Relaxed structures from a DFT study of C at the coincidence interface of Cu(111) with Si-terminated 3C-SiC(111)

They can include metastable forms and reference structures, such as a clean host or a free molecule. Learned potentials proposed many of the starting structures, and made any amorphous part.

A periodic cell (CCu108), relaxed in r2SCAN:
109
Lattice="10.727 0 0 0 10.727 0 0 0 10.727" pbc="T T T"
C 1.786 1.789 1.787
Cu 3.691 1.782 1.786
Cu 7.149 1.789 1.788
Cu 10.607 1.796 1.789
Cu 5.386 3.592 1.788
Cu 8.908 3.596 1.788
Cu 1.787 3.695 1.788
Cu 3.592 5.393 1.787
Cu 7.147 5.374 1.788
Cu 10.708 5.39 1.79
Cu 1.786 7.152 1.788
Cu 5.37 7.154 1.787
Cu 8.928 7.151 1.788
Cu 3.59 8.915 1.786
Cu 7.151 8.931 1.787
Cu 10.706 8.912 1.788
Cu 1.784 10.61 1.786
Cu 5.39 10.709 1.788
Cu 8.913 10.713 1.787
Cu 5.387 1.787 3.593
Cu 8.91 1.789 3.594
Cu 3.595 3.598 3.597
Cu 7.147 3.587 3.587
Cu 10.703 3.597 3.599
Cu 1.786 5.392 3.595
Cu 5.368 5.373 3.58
Cu 8.929 5.371 3.581
Cu 3.583 7.154 3.586
Cu 7.149 7.153 3.58
Cu 10.714 7.152 3.587
Cu 1.785 8.915 3.593
Cu 5.369 8.933 3.58
Cu 8.931 8.933 3.582
Cu 3.595 10.705 3.599
Cu 7.151 10.717 3.587
Cu 10.703 10.708 3.597
Cu 1.786 1.785 3.692
Cu 3.59 1.788 5.39
Cu 7.149 1.788 5.373
Cu 10.709 1.789 5.391
Cu 1.787 3.591 5.389
Cu 5.367 3.582 5.37
Cu 8.929 3.582 5.372
Cu 3.578 5.372 5.37
Cu 7.148 5.37 5.368
Cu 10.719 5.371 5.371
Cu 1.786 7.154 5.373
Cu 5.366 7.154 5.368
Cu 8.932 7.152 5.368
Cu 3.578 8.933 5.372
Cu 7.15 8.935 5.369
Cu 10.719 8.934 5.371
Cu 1.785 10.711 5.392
Cu 5.369 10.722 5.372
Cu 8.931 10.722 5.371
Cu 1.787 5.373 7.15
Cu 1.786 1.789 7.151
Cu 5.37 1.788 7.151
Cu 8.928 1.79 7.151
Cu 3.584 3.587 7.15
Cu 7.148 3.582 7.15
Cu 10.715 3.588 7.15
Cu 5.366 5.37 7.151
Cu 8.931 5.37 7.15
Cu 3.578 7.153 7.151
Cu 7.149 7.152 7.151
Cu 10.72 7.152 7.151
Cu 1.784 8.932 7.152
Cu 5.367 8.935 7.152
Cu 8.932 8.935 7.152
Cu 3.583 10.717 7.152
Cu 7.151 10.723 7.152
Cu 10.714 10.718 7.152
Cu 3.589 1.789 8.911
Cu 7.149 1.79 8.929
Cu 10.708 1.789 8.912
Cu 1.786 3.594 8.91
Cu 5.368 3.583 8.931
Cu 8.929 3.583 8.93
Cu 3.579 5.371 8.931
Cu 7.149 5.37 8.934
Cu 10.72 5.372 8.93
Cu 1.785 7.151 8.929
Cu 5.366 7.153 8.934
Cu 8.932 7.151 8.934
Cu 3.579 8.934 8.931
Cu 7.151 8.935 8.934
Cu 10.72 8.932 8.932
Cu 1.784 10.713 8.913
Cu 5.369 10.722 8.93
Cu 8.931 10.723 8.932
Cu 1.785 1.793 10.61
Cu 5.388 1.788 10.708
Cu 8.911 1.791 10.709
Cu 3.596 3.597 10.704
Cu 7.147 3.588 10.716
Cu 10.703 3.6 10.703
Cu 1.787 5.39 10.709
Cu 5.367 5.372 10.72
Cu 8.929 5.372 10.722
Cu 3.584 7.153 10.715
Cu 7.149 7.152 10.722
Cu 10.715 7.151 10.716
Cu 1.785 8.913 10.707
Cu 5.369 8.934 10.721
Cu 8.931 8.932 10.722
Cu 3.595 10.707 10.702
Cu 7.151 10.718 10.715
Cu 10.703 10.707 10.706

A periodic cell (CCu107), relaxed in r2SCAN:
108
Lattice="10.727 0 0 0 10.727 0 0 0 10.727" pbc="T T T"
C 7.145 1.539 0.001
Cu 1.784 1.774 0.002
Cu 5.273 1.77 0.004
Cu 9.021 1.754 0.003
Cu 0.015 3.572 0.003
Cu 3.55 3.576 0.003
Cu 7.151 3.583 0.002
Cu 1.783 5.364 0.003
Cu 5.361 5.354 0.004
Cu 8.939 5.358 0.001
Cu 3.576 7.141 0.002
Cu 10.721 7.144 0.002
Cu 7.148 7.15 0.002
Cu 1.787 8.922 0.002
Cu 5.373 8.933 0.003
Cu 8.921 8.937 0.001
Cu 0.015 10.699 0.003
Cu 3.558 10.703 0.002
Cu 0.015 1.775 1.801
Cu 3.553 1.775 1.803
Cu 1.783 3.577 1.8
Cu 5.342 3.576 1.812
Cu 8.954 3.578 1.808
Cu 3.571 5.363 1.791
Cu 7.148 5.357 1.793
Cu 10.724 5.364 1.79
Cu 1.785 7.149 1.789
Cu 5.364 7.148 1.787
Cu 8.932 7.149 1.786
Cu 3.581 8.931 1.787
Cu 7.148 8.938 1.775
Cu 10.718 8.93 1.786
Cu 1.786 10.707 1.797
Cu 5.367 10.707 1.784
Cu 8.931 10.701 1.786
Cu 7.15 1.756 1.874
Cu 1.784 1.775 3.584
Cu 5.352 1.775 3.598
Cu 8.946 1.775 3.597
Cu 0.002 3.571 3.584
Cu 3.566 3.571 3.585
Cu 7.15 3.572 3.598
Cu 1.784 5.364 3.58
Cu 5.36 5.363 3.579
Cu 8.936 5.364 3.579
Cu 3.575 7.147 3.576
Cu 7.149 7.145 3.576
Cu 10.722 7.149 3.577
Cu 1.786 8.927 3.577
Cu 5.364 8.931 3.57
Cu 8.932 8.931 3.571
Cu 3.572 10.713 3.579
Cu 7.148 10.7 3.596
Cu 10.726 10.712 3.58
Cu 0.002 1.775 5.366
Cu 3.568 1.776 5.366
Cu 7.149 1.774 5.365
Cu 1.784 3.572 5.365
Cu 5.353 3.577 5.365
Cu 8.945 3.577 5.365
Cu -0.001 5.364 5.366
Cu 3.571 5.363 5.366
Cu 7.15 5.364 5.365
Cu 1.785 7.147 5.366
Cu 5.361 7.149 5.366
Cu 8.936 7.149 5.366
Cu 3.575 8.927 5.367
Cu 7.147 8.922 5.367
Cu 10.724 8.927 5.366
Cu 1.787 10.71 5.367
Cu 5.354 10.707 5.367
Cu 8.942 10.707 5.366
Cu 1.785 1.776 7.148
Cu 5.351 1.775 7.134
Cu 8.945 1.775 7.133
Cu 0.003 3.571 7.147
Cu 3.567 3.571 7.147
Cu 7.149 3.574 7.131
Cu 7.147 10.703 7.137
Cu 1.785 5.364 7.152
Cu 5.36 5.364 7.152
Cu 8.937 5.363 7.152
Cu 3.575 7.147 7.156
Cu 7.148 7.142 7.156
Cu 10.723 7.148 7.156
Cu 1.787 8.927 7.155
Cu 5.366 8.931 7.163
Cu 8.933 8.932 7.162
Cu 3.573 10.713 7.153
Cu 10.725 10.713 7.151
Cu 0.016 1.775 8.93
Cu 3.555 1.777 8.93
Cu 7.148 1.765 8.856
Cu 1.784 3.577 8.933
Cu 5.343 3.579 8.921
Cu 8.955 3.576 8.922
Cu 3.571 5.363 8.941
Cu 7.15 5.355 8.941
Cu 10.724 5.363 8.939
Cu 1.785 7.149 8.942
Cu 5.365 7.147 8.945
Cu 8.933 7.148 8.944
Cu 3.581 8.931 8.947
Cu 10.717 8.931 8.945
Cu 1.787 10.707 8.934
Cu 8.93 10.706 8.945
Cu 7.149 8.936 8.954
Cu 5.369 10.705 8.951

A periodic cell (C37Cu91Si36), relaxed in r2SCAN with the first 31 atoms held:
164
Lattice="8.8487 2.1895 0 -6.3205 6.5684 0 0 0 24.6907" pbc="T T T"
Si -6.311 6.565 21.035
Si -2.102 2.193 21.056
Si 0.854 2.906 21.062
Si 3.801 3.646 21.059
Si -4.214 4.379 21.062
Si -1.255 5.106 21.078
Si 1.691 5.828 21.056
Si -3.354 7.295 21.056
Si -0.404 8.031 21.062
C 4.23 1.941 21.624
C 2.111 4.128 21.624
C 5.064 4.869 21.624
C 1.278 1.195 21.674
C 7.186 2.686 21.674
C -0.829 3.401 21.689
C -2.945 5.589 21.689
C 0.008 6.327 21.689
C 2.941 7.057 21.674
Cu 1.317 2.078 23.549
Cu -1.25 2.238 23.498
Cu 6.401 2.279 23.549
Cu -0.014 4.308 23.487
Cu -2.566 4.429 23.487
Cu -3.741 6.535 23.498
Cu 1.226 6.544 23.498
Cu -6.311 6.565 23.499
Cu -1.185 6.579 23.487
Cu 3.686 6.581 23.549
Cu 3.895 2.175 23.578
Cu 2.481 4.3 23.578
Cu 5.029 4.463 23.578
Cu 0.004 1.422 0.893
Cu 2.567 1.429 0.904
Cu 5.108 1.43 0.894
Cu -1.267 3.623 0.871
Cu 1.267 3.59 0.894
Cu 3.811 3.62 0.912
Cu 6.329 3.639 0.905
Cu -5.032 5.826 0.896
Cu -2.492 5.828 0.872
Cu 0.028 5.786 0.867
Cu 2.541 5.792 0.903
Cu 5.064 5.841 0.897
Cu 1.298 7.985 0.894
Cu 0.025 2.855 2.946
Cu 7.617 2.861 2.949
Cu 1.294 5.042 2.944
Cu -1.227 5.051 2.937
Cu 0.041 7.234 2.939
Cu 1.301 0.674 2.958
Cu -2.499 2.875 2.953
Cu 2.561 2.859 2.959
Cu 5.093 2.865 2.959
Cu -3.754 5.07 2.953
Cu 3.829 5.062 2.955
Cu -2.482 7.244 2.954
Cu 2.567 7.241 2.954
Cu -1.226 2.109 4.998
Cu 1.312 2.103 5.008
Cu 3.841 2.106 5.013
Cu 6.364 2.103 4.997
Cu -2.48 4.306 5.015
Cu 0.044 4.285 5.008
Cu 2.583 4.298 4.987
Cu 5.101 4.305 5.006
Cu -3.736 6.497 5.023
Cu -1.212 6.476 5.007
Cu 1.304 6.472 4.99
Cu 3.849 6.495 5.012
Cu 2.574 8.672 5.001
Cu 0.06 1.352 7.032
Cu 6.371 3.539 7.048
Cu 1.363 3.554 7.038
Cu 2.584 5.736 7.031
Cu 1.313 7.892 7.022
Cu 5.116 1.331 7.056
Cu 2.594 1.368 7.109
Cu -1.22 3.533 7.078
Cu 3.854 3.543 7.057
Cu -2.468 5.738 7.091
Cu 0.055 5.707 7.077
Cu 5.126 5.737 7.085
Cu -4.993 5.75 7.069
Cu 7.66 2.717 9.011
Cu 0.165 2.837 9.009
Cu 1.325 0.638 9.146
Cu 5.111 2.744 9.071
Cu -3.729 4.983 9.135
Cu 1.339 4.988 9.137
Cu 3.828 5.001 9.069
Cu 0.06 7.149 9.133
Cu 2.601 7.156 9.082
Cu -2.462 2.721 9.181
Cu 2.66 2.826 9.218
Cu -1.21 4.949 9.156
Cu -2.456 7.156 9.165
Cu -0.765 1.9 10.924
Cu 4.717 4.08 11.132
Cu 2.647 8.506 11.148
Cu 6.401 2.136 11.189
Cu -2.508 4.127 11.245
Cu 0.013 4.185 11.245
Cu -1.168 6.346 11.244
Cu -3.712 6.353 11.23
Cu 1.322 6.435 11.176
Cu 3.87 6.389 11.202
Cu 1.51 2.015 11.289
Cu 3.898 1.873 11.39
Cu 2.412 4.278 11.427
C 6.468 4.364 11.712
Si 2.941 0.759 13.446
Si -1.263 5.122 13.427
Si -0.002 0.015 13.465
Si 5.901 1.46 13.451
Si 0.842 2.962 13.454
Si 3.807 3.693 13.48
Si -4.207 4.408 13.471
Si 6.714 4.395 13.536
Si 1.701 5.865 13.46
C 1.258 1.246 14.102
C 4.217 1.972 14.101
C 7.159 2.686 14.122
C -0.848 3.422 14.112
C 2.111 4.162 14.125
C -2.941 5.625 14.108
C 0.004 6.333 14.108
C 2.954 7.077 14.131
C 5.045 4.903 14.171
Si 1.264 1.236 16.003
Si 4.218 1.964 16.011
Si 7.163 2.683 16.012
Si -0.839 3.424 16.009
Si 2.112 4.154 16.024
Si 5.049 4.888 16.039
Si -2.944 5.614 16.007
Si 0.004 6.336 16.008
Si 2.953 7.07 16.018
C -0.421 1.716 16.629
C 2.531 2.445 16.633
C 5.481 3.177 16.642
C -2.523 3.913 16.645
C 0.423 4.635 16.642
C -4.631 6.101 16.629
C -1.679 6.828 16.635
C 1.266 7.552 16.639
C 3.367 5.371 16.658
Si -0.417 1.71 18.523
Si 2.535 2.437 18.532
Si 5.483 3.17 18.536
Si -2.523 3.904 18.539
Si 0.425 4.627 18.539
Si 3.371 5.36 18.543
Si -4.628 6.09 18.523
Si -1.676 6.82 18.536
Si 1.268 7.547 18.528
C 0.006 0.006 19.144
C 3.797 3.654 19.15
C 5.911 1.467 19.158
C -2.096 2.198 19.153
C 0.846 2.917 19.154
C -4.212 4.392 19.157
C -1.258 5.117 19.172
C 1.684 5.848 19.159
C -3.365 7.298 19.152

A periodic cell (C37Cu91Si36), relaxed in r2SCAN with the first 31 atoms held:
164
Lattice="8.8487 2.1895 0 -6.3205 6.5684 0 0 0 24.6907" pbc="T T T"
Si -6.311 6.565 21.035
Si -2.102 2.193 21.056
Si 0.854 2.906 21.062
Si 3.801 3.646 21.059
Si -4.214 4.379 21.062
Si -1.255 5.106 21.078
Si 1.691 5.828 21.056
Si -3.354 7.295 21.056
Si -0.404 8.031 21.062
C 4.23 1.941 21.624
C 2.111 4.128 21.624
C 5.064 4.869 21.624
C 1.278 1.195 21.674
C 7.186 2.686 21.674
C -0.829 3.401 21.689
C -2.945 5.589 21.689
C 0.008 6.327 21.689
C 2.941 7.057 21.674
Cu 1.317 2.078 23.549
Cu -1.25 2.238 23.498
Cu 6.401 2.279 23.549
Cu -0.014 4.308 23.487
Cu -2.566 4.429 23.487
Cu -3.741 6.535 23.498
Cu 1.226 6.544 23.498
Cu -6.311 6.565 23.499
Cu -1.185 6.579 23.487
Cu 3.686 6.581 23.549
Cu 3.895 2.175 23.578
Cu 2.481 4.3 23.578
Cu 5.029 4.463 23.578
Cu -0.024 1.463 0.89
Cu 2.542 1.47 0.906
Cu 5.082 1.467 0.9
Cu 1.241 3.629 0.893
Cu -1.296 3.663 0.87
Cu 3.786 3.659 0.911
Cu 6.303 3.675 0.9
Cu 0.001 5.825 0.871
Cu 2.512 5.831 0.899
Cu -5.061 5.867 0.89
Cu -2.521 5.866 0.87
Cu 5.032 5.878 0.892
Cu 1.268 8.025 0.897
Cu 1.243 0.752 2.948
Cu -0.028 2.936 2.939
Cu 7.563 2.941 2.946
Cu -2.556 2.952 2.944
Cu -3.815 5.143 2.94
Cu -1.283 5.133 2.94
Cu 1.244 5.119 2.943
Cu 2.512 2.936 2.96
Cu 5.042 2.941 2.957
Cu 3.772 5.135 2.954
Cu -2.533 7.317 2.954
Cu -0.012 7.309 2.954
Cu 2.507 7.316 2.951
Cu -1.309 2.231 4.988
Cu 1.235 2.218 4.995
Cu 3.778 2.222 5.012
Cu 6.295 2.22 5
Cu 8.812 2.216 4.992
Cu -2.575 4.428 4.998
Cu -0.035 4.403 4.996
Cu 2.5 4.406 5.002
Cu 5.018 4.418 5.001
Cu -3.82 6.605 4.998
Cu -1.289 6.598 5.032
Cu 1.228 6.578 5.008
Cu 3.756 6.599 5.003
Cu -0.058 1.503 7.009
Cu 2.51 1.516 7.048
Cu -1.347 3.713 7.035
Cu 1.227 3.688 7.045
Cu 6.257 3.699 7.04
Cu -5.098 5.881 7.035
Cu 1.219 8.036 7.032
Cu 5.039 1.508 7.088
Cu 3.751 3.696 7.076
Cu -0.046 5.848 7.092
Cu -2.581 5.9 7.087
Cu 2.485 5.863 7.073
Cu 4.993 5.89 7.072
Cu 1.283 0.769 9.041
Cu 7.429 2.891 9.036
Cu -0.096 3.086 9.031
Cu -2.64 2.985 9.121
Cu 2.491 2.999 9.139
Cu -3.847 5.165 9.138
Cu -0.052 7.298 9.135
Cu 2.492 7.316 9.097
Cu -2.552 7.376 9.146
Cu 4.971 2.979 9.16
Cu -1.355 5.181 9.162
Cu 1.225 5.157 9.163
Cu 3.731 5.156 9.174
C -0.094 1.535 10.125
Cu -1.493 2.211 11.215
Cu 6.209 2.154 11.2
Cu 1.198 2.385 11.231
Cu 1.25 6.59 11.22
Cu 3.774 6.635 11.248
Cu -3.837 6.677 11.189
Cu 2.483 8.732 11.188
Cu 3.705 2.257 11.327
Cu -2.615 4.449 11.275
Cu -0.116 4.473 11.268
Cu -1.334 6.614 11.27
Cu 4.948 4.421 11.361
Cu 2.463 4.464 11.387
Si -1.232 5.094 13.434
Si -3.354 7.284 13.442
Si -0.406 7.998 13.448
Si 0.879 2.929 13.484
Si 3.814 3.639 13.482
Si -4.17 4.358 13.466
Si 6.76 4.357 13.475
Si 1.729 5.828 13.469
Si 2.557 8.707 13.487
C 1.28 1.202 14.106
C 4.232 1.927 14.112
C 7.184 2.648 14.111
C -0.82 3.393 14.118
C 2.138 4.13 14.145
C 5.085 4.848 14.134
C -2.915 5.585 14.112
C 0.031 6.306 14.114
C 2.993 7.024 14.144
Si 1.282 1.205 16.005
Si 4.231 1.933 16.013
Si 7.182 2.658 16.007
Si -0.822 3.395 16.013
Si 2.132 4.129 16.032
Si 5.078 4.851 16.027
Si -2.924 5.585 16.009
Si 0.024 6.312 16.011
Si 2.98 7.036 16.024
C -0.404 1.69 16.631
C 2.546 2.419 16.639
C 5.498 3.146 16.639
C -2.507 3.884 16.643
C 0.441 4.61 16.645
C -4.61 6.073 16.634
C -1.661 6.8 16.639
C 1.288 7.527 16.635
C 3.396 5.339 16.657
Si -0.406 1.695 18.523
Si 2.545 2.422 18.534
Si 5.494 3.154 18.535
Si -2.514 3.888 18.539
Si 0.436 4.612 18.54
Si 3.387 5.343 18.543
Si -4.616 6.075 18.525
Si -1.666 6.804 18.537
Si 1.28 7.532 18.526
C -6.304 6.561 19.144
C -2.087 2.184 19.153
C 0.855 2.904 19.156
C 3.808 3.639 19.15
C -4.202 4.378 19.159
C -1.249 5.102 19.172
C 1.696 5.834 19.157
C -3.355 7.285 19.154
C -0.398 8.021 19.157

A periodic cell (C37Cu91Si36), relaxed in r2SCAN with the first 31 atoms held:
164
Lattice="8.8487 2.1895 0 -6.3205 6.5684 0 0 0 24.6907" pbc="T T T"
Si -6.311 6.565 21.035
Si -2.102 2.193 21.056
Si 0.854 2.906 21.062
Si 3.801 3.646 21.059
Si -4.214 4.379 21.062
Si -1.255 5.106 21.078
Si 1.691 5.828 21.056
Si -3.354 7.295 21.056
Si -0.404 8.031 21.062
C 4.23 1.941 21.624
C 2.111 4.128 21.624
C 5.064 4.869 21.624
C 1.278 1.195 21.674
C 7.186 2.686 21.674
C -0.829 3.401 21.689
C -2.945 5.589 21.689
C 0.008 6.327 21.689
C 2.941 7.057 21.674
Cu 1.317 2.078 23.549
Cu -1.25 2.238 23.498
Cu 6.401 2.279 23.549
Cu -0.014 4.308 23.487
Cu -2.566 4.429 23.487
Cu -3.741 6.535 23.498
Cu 1.226 6.544 23.498
Cu -6.311 6.565 23.499
Cu -1.185 6.579 23.487
Cu 3.686 6.581 23.549
Cu 3.895 2.175 23.578
Cu 2.481 4.3 23.578
Cu 5.029 4.463 23.578
Cu 0.031 1.454 0.898
Cu 2.596 1.458 0.902
Cu 5.14 1.458 0.897
Cu 1.293 3.617 0.901
Cu 3.841 3.646 0.91
Cu -1.237 3.652 0.874
Cu 6.361 3.664 0.904
Cu 0.058 5.815 0.873
Cu 2.569 5.819 0.907
Cu -5.003 5.854 0.895
Cu -2.464 5.855 0.868
Cu 5.091 5.865 0.896
Cu 1.327 8.015 0.896
Cu -3.694 5.117 2.945
Cu -1.17 5.111 2.942
Cu -2.422 7.296 2.946
Cu 1.354 0.731 2.951
Cu -2.441 2.928 2.951
Cu 0.077 2.915 2.959
Cu 2.617 2.91 2.961
Cu 5.153 2.917 2.962
Cu 7.673 2.919 2.962
Cu 1.352 5.097 2.954
Cu 3.882 5.106 2.956
Cu 0.103 7.292 2.953
Cu 2.623 7.3 2.955
Cu -1.144 2.194 5.026
Cu 1.384 2.185 5.009
Cu 3.93 2.181 5.004
Cu 6.451 2.186 5.025
Cu -2.387 4.384 5.017
Cu 0.126 4.374 5.02
Cu 2.657 4.364 5.005
Cu 5.193 4.381 5.001
Cu -6.194 6.571 5.011
Cu -3.655 6.568 4.988
Cu -1.122 6.57 5.017
Cu 1.4 6.558 5.006
Cu 3.928 6.557 4.988
Cu 2.704 1.457 7.035
Cu 3.992 3.65 7.041
Cu -4.881 5.813 7.008
Cu 2.712 5.816 7.045
Cu 0.156 1.472 7.076
Cu 5.228 1.46 7.112
Cu -1.08 3.649 7.121
Cu 1.426 3.638 7.078
Cu 6.486 3.647 7.087
Cu 0.176 5.838 7.072
Cu 5.24 5.836 7.062
Cu -2.358 5.859 7.068
Cu 1.436 8.014 7.06
Cu 1.472 0.655 9
Cu 2.801 2.95 9.032
Cu 7.787 2.896 9.108
Cu -3.572 5.092 9.105
Cu 1.495 5.118 9.101
Cu 4.018 5.094 9.128
Cu -1.088 5.157 9.113
Cu 2.759 7.273 9.076
Cu -2.317 2.913 9.151
Cu 5.288 2.919 9.195
Cu -2.355 7.341 9.194
Cu 0.218 7.281 9.15
Cu 0.264 2.912 9.257
Cu 1.93 1.892 10.981
Cu -6.029 6.566 11.121
Cu -1.079 2.13 11.219
Cu -2.225 4.346 11.242
Cu 0.159 4.678 11.157
Cu 4.084 6.521 11.158
Cu 1.614 6.591 11.184
Cu 6.633 2.153 11.261
Cu 2.724 4.309 11.251
Cu 5.303 4.389 11.322
Cu -3.465 6.386 11.253
Cu -1.033 6.678 11.268
Cu 4.19 2.23 11.45
C 0.622 2.959 11.688
Si 1.668 5.831 13.45
Si 2.491 8.73 13.447
Si 2.9 0.735 13.469
Si 0.784 2.916 13.523
Si 3.77 3.659 13.471
Si 6.734 4.374 13.461
Si -1.295 5.104 13.45
Si 4.625 6.574 13.453
Si -0.463 8.01 13.45
C 1.218 1.208 14.119
C 4.178 1.944 14.114
C 7.131 2.66 14.104
C 2.077 4.127 14.114
C 5.042 4.867 14.11
C -2.974 5.602 14.124
C -0.023 6.313 14.108
C 2.934 7.04 14.116
C -0.887 3.414 14.158
Si 1.239 1.206 16.009
Si 4.192 1.944 16.017
Si 7.144 2.667 16.003
Si -0.873 3.407 16.029
Si 2.092 4.132 16.014
Si 5.043 4.863 16.015
Si -2.969 5.596 16.018
Si -0.016 6.317 16.008
Si 2.937 7.046 16.007
C -0.444 1.697 16.634
C 2.507 2.425 16.635
C 5.463 3.158 16.633
C 0.405 4.617 16.644
C 3.357 5.346 16.638
C -4.654 6.078 16.638
C -1.698 6.809 16.639
C 1.25 7.534 16.628
C -2.552 3.895 16.654
Si -0.429 1.698 18.525
Si 2.522 2.426 18.532
Si 5.473 3.16 18.532
Si -2.54 3.893 18.544
Si 0.415 4.616 18.539
Si 3.364 5.347 18.534
Si -4.641 6.077 18.527
Si -1.687 6.809 18.538
Si 1.258 7.536 18.522
C 3.788 3.644 19.146
C 2.523 8.754 19.145
C 0.835 2.908 19.156
C 6.741 4.377 19.154
C -1.268 5.106 19.171
C 1.677 5.838 19.154
C 4.623 6.57 19.16
C -3.376 7.288 19.153
C -0.417 8.026 19.155

A periodic cell (C37Cu91Si36), relaxed in r2SCAN with the first 31 atoms held:
164
Lattice="8.8487 2.1895 0 -6.3205 6.5684 0 0 0 24.6907" pbc="T T T"
Si -6.311 6.565 21.035
Si -2.102 2.193 21.056
Si 0.854 2.906 21.062
Si 3.801 3.646 21.059
Si -4.214 4.379 21.062
Si -1.255 5.106 21.078
Si 1.691 5.828 21.056
Si -3.354 7.295 21.056
Si -0.404 8.031 21.062
C 4.23 1.941 21.624
C 2.111 4.128 21.624
C 5.064 4.869 21.624
C 1.278 1.195 21.674
C 7.186 2.686 21.674
C -0.829 3.401 21.689
C -2.945 5.589 21.689
C 0.008 6.327 21.689
C 2.941 7.057 21.674
Cu 1.317 2.078 23.549
Cu -1.25 2.238 23.498
Cu 6.401 2.279 23.549
Cu -0.014 4.308 23.487
Cu -2.566 4.429 23.487
Cu -3.741 6.535 23.498
Cu 1.226 6.544 23.498
Cu -6.311 6.565 23.499
Cu -1.185 6.579 23.487
Cu 3.686 6.581 23.549
Cu 3.895 2.175 23.578
Cu 2.481 4.3 23.578
Cu 5.029 4.463 23.578
Cu -0.015 1.451 0.897
Cu 2.55 1.457 0.904
Cu 5.091 1.456 0.894
Cu 1.248 3.618 0.893
Cu 3.795 3.646 0.911
Cu -1.284 3.651 0.867
Cu 6.314 3.662 0.907
Cu 0.012 5.815 0.872
Cu 2.523 5.819 0.9
Cu -5.049 5.852 0.89
Cu -2.51 5.854 0.866
Cu 5.045 5.864 0.898
Cu 1.28 8.015 0.897
Cu -0.009 2.914 2.944
Cu -3.786 5.119 2.944
Cu -1.265 5.109 2.933
Cu 1.261 5.101 2.945
Cu -2.516 7.294 2.946
Cu 0.007 7.296 2.948
Cu 2.532 7.294 2.948
Cu 1.262 0.722 2.953
Cu -2.525 2.927 2.952
Cu 2.525 2.909 2.956
Cu 5.061 2.917 2.958
Cu 7.585 2.918 2.966
Cu 3.797 5.11 2.958
Cu -1.261 2.193 5.02
Cu 1.257 2.168 4.997
Cu 3.802 2.176 4.998
Cu 6.318 2.195 5.019
Cu -2.529 4.385 5.013
Cu -0.015 4.374 4.997
Cu 2.525 4.369 4.98
Cu 5.071 4.387 5.003
Cu -3.784 6.569 5.007
Cu -1.26 6.564 5.013
Cu 1.25 6.569 4.997
Cu 3.799 6.575 4.994
Cu 2.523 8.745 5.012
Cu 1.19 3.596 7.03
Cu 3.862 3.607 7.033
Cu 2.526 5.893 7.016
Cu -0.016 1.442 7.061
Cu 2.538 1.44 7.07
Cu 5.074 1.449 7.085
Cu -1.294 3.648 7.091
Cu 6.324 3.652 7.08
Cu -2.526 5.843 7.09
Cu -0.026 5.834 7.085
Cu -5.05 5.851 7.057
Cu 5.061 5.858 7.083
Cu 1.258 8.026 7.063
C 2.526 4.362 8.172
Cu 1.248 0.716 9.113
Cu 7.563 2.906 9.111
Cu 2.525 7.301 9.122
Cu -2.54 2.931 9.167
Cu -0.047 2.883 9.16
Cu 5.07 2.921 9.197
Cu -3.793 5.139 9.151
Cu -1.296 5.104 9.19
Cu 1.157 5.112 9.248
Cu -2.5 7.295 9.158
Cu -0.004 7.301 9.155
Cu 2.533 2.813 9.275
Cu 3.858 5.151 9.276
Cu 8.837 2.196 11.129
Cu 6.308 2.131 11.225
Cu -1.346 2.155 11.195
Cu 1.181 2.216 11.249
Cu 1.307 6.556 11.227
Cu -3.787 6.67 11.183
Cu -2.563 4.413 11.287
Cu -0.065 4.353 11.308
Cu -1.244 6.546 11.272
Cu 3.837 6.643 11.25
Cu 3.795 2.194 11.388
Cu 2.517 4.398 11.422
Cu 5.054 4.382 11.392
Si -1.254 5.107 13.442
Si 2.949 0.73 13.454
Si 0.84 2.94 13.472
Si 3.802 3.646 13.49
Si -4.174 4.377 13.464
Si 6.754 4.36 13.459
Si 1.716 5.842 13.468
Si -6.309 6.565 13.453
Si -0.417 8.005 13.459
C 1.267 1.224 14.111
C 4.222 1.938 14.12
C 7.171 2.659 14.114
C -0.845 3.405 14.124
C 2.117 4.138 14.134
C 5.073 4.859 14.125
C -2.929 5.602 14.124
C 0.018 6.312 14.119
C 2.979 7.055 14.117
Si 1.272 1.218 16.006
Si 4.222 1.942 16.019
Si 7.173 2.667 16.007
Si -0.837 3.404 16.016
Si 2.119 4.136 16.026
Si 5.07 4.86 16.022
Si -2.935 5.597 16.014
Si 0.014 6.319 16.014
Si 2.969 7.053 16.008
C -0.414 1.699 16.632
C 2.537 2.429 16.64
C 5.49 3.157 16.64
C -2.519 3.893 16.645
C 0.43 4.617 16.645
C 3.384 5.352 16.641
C -4.622 6.084 16.633
C -1.67 6.809 16.643
C 1.28 7.535 16.633
Si -0.412 1.7 18.524
Si 2.539 2.428 18.535
Si 5.489 3.16 18.535
Si -2.521 3.893 18.54
Si 0.43 4.616 18.541
Si 3.38 5.349 18.535
Si -4.624 6.08 18.524
Si -1.671 6.809 18.54
Si 1.275 7.537 18.524
C 3.802 3.646 19.147
C -6.31 6.565 19.144
C -2.092 2.189 19.154
C 0.85 2.908 19.156
C -4.209 4.383 19.157
C -1.254 5.106 19.172
C 1.691 5.838 19.154
C -3.361 7.289 19.154
C -0.403 8.026 19.156
